Relaxed structures: MoO3 on HfSeS

In the stack, the two sheets are strained by up to about 3% to share a cell.

The stack (Hf12Mo20O60S12Se12), relaxed in r2SCAN+rVV10:
116
Lattice="7.3567 0 0 0 19.2576 0 0 0 26.2323" pbc="T T F"
Se 1.839 1.074 7.002
Se 5.518 1.074 7.002
Se 0 4.283 7.003
Se 3.679 4.283 7.003
Se 1.839 7.492 7
Se 5.518 7.492 7
Se 0.001 10.701 6.995
Se 3.679 10.701 6.995
Se 1.839 13.915 6.994
Se 5.518 13.915 6.994
Se 0 17.121 7
Se 3.678 17.121 7
Hf 0 -0.001 8.616
Hf 3.679 -0.001 8.616
Hf 1.839 3.21 8.618
Hf 5.518 3.21 8.618
Hf 0.001 6.422 8.617
Hf 3.679 6.422 8.617
Hf 1.839 9.63 8.612
Hf 5.517 9.63 8.612
Hf 0.001 12.839 8.607
Hf 3.68 12.839 8.607
Hf 1.839 16.046 8.614
Hf 5.517 16.046 8.614
S -0.001 2.135 9.997
S 3.678 2.135 9.997
S 1.841 5.347 9.993
S 5.519 5.347 9.993
S 3.675 8.559 9.993
S 7.353 8.559 9.993
S 1.845 11.766 9.973
S 5.524 11.766 9.973
S 3.674 14.97 9.989
S 7.352 14.97 9.989
S 1.842 18.18 9.99
S 5.521 18.18 9.99
O 1.223 0.045 12.948
O 4.901 0.045 12.948
O 1.226 3.883 12.944
O 4.904 3.883 12.944
O 1.235 7.736 12.944
O 4.914 7.736 12.944
O 1.237 15.446 12.947
O 4.916 15.446 12.947
O 1.216 11.591 12.956
O 4.894 11.591 12.956
Mo 1.229 3.765 14.614
Mo 4.907 3.765 14.614
Mo 1.23 7.616 14.615
Mo 4.908 7.616 14.615
Mo 1.228 11.467 14.625
Mo 4.907 11.467 14.625
Mo 1.23 15.321 14.617
Mo 4.908 15.321 14.617
Mo 1.229 19.173 14.618
Mo 4.907 19.173 14.618
O 1.23 2.015 14.86
O 4.909 2.015 14.86
O 1.23 5.865 14.858
O 4.908 5.865 14.858
O 1.23 9.716 14.861
O 4.909 9.716 14.861
O 1.23 13.57 14.859
O 4.908 13.57 14.859
O 1.23 17.421 14.857
O 4.908 17.421 14.857
O 3.068 0.166 15.157
O 6.746 0.166 15.157
O 3.068 4.017 15.156
O 6.747 4.017 15.156
O 3.069 7.869 15.156
O 6.747 7.869 15.156
O 3.068 11.72 15.161
O 6.746 11.72 15.161
O 3.069 15.572 15.157
O 6.747 15.572 15.157
O 1.23 0.169 17.022
O 4.908 0.169 17.022
O 1.23 4.02 17.023
O 4.908 4.02 17.023
O 1.23 7.871 17.023
O 4.908 7.871 17.023
O 1.229 11.723 17.023
O 4.908 11.723 17.023
O 1.23 15.575 17.022
O 4.908 15.575 17.022
O 3.07 2.178 17.321
O 6.748 2.178 17.321
O 3.07 6.029 17.321
O 6.748 6.029 17.321
O 3.07 9.881 17.322
O 6.748 9.881 17.322
O 3.07 13.732 17.322
O 6.748 13.732 17.322
O 3.07 17.584 17.321
O 6.748 17.584 17.322
Mo 3.069 0.431 17.568
Mo 6.747 0.431 17.568
Mo 3.069 4.283 17.568
Mo 6.747 4.283 17.568
Mo 3.069 8.134 17.568
Mo 6.747 8.134 17.568
Mo 3.069 11.985 17.569
Mo 6.747 11.985 17.569
Mo 3.069 15.837 17.568
Mo 6.747 15.837 17.568
O 3.069 0.304 19.234
O 6.747 0.304 19.234
O 3.069 4.155 19.234
O 6.747 4.155 19.234
O 3.069 8.007 19.234
O 6.748 8.007 19.234
O 3.069 11.858 19.235
O 6.747 11.858 19.235
O 3.069 15.709 19.234
O 6.748 15.709 19.234
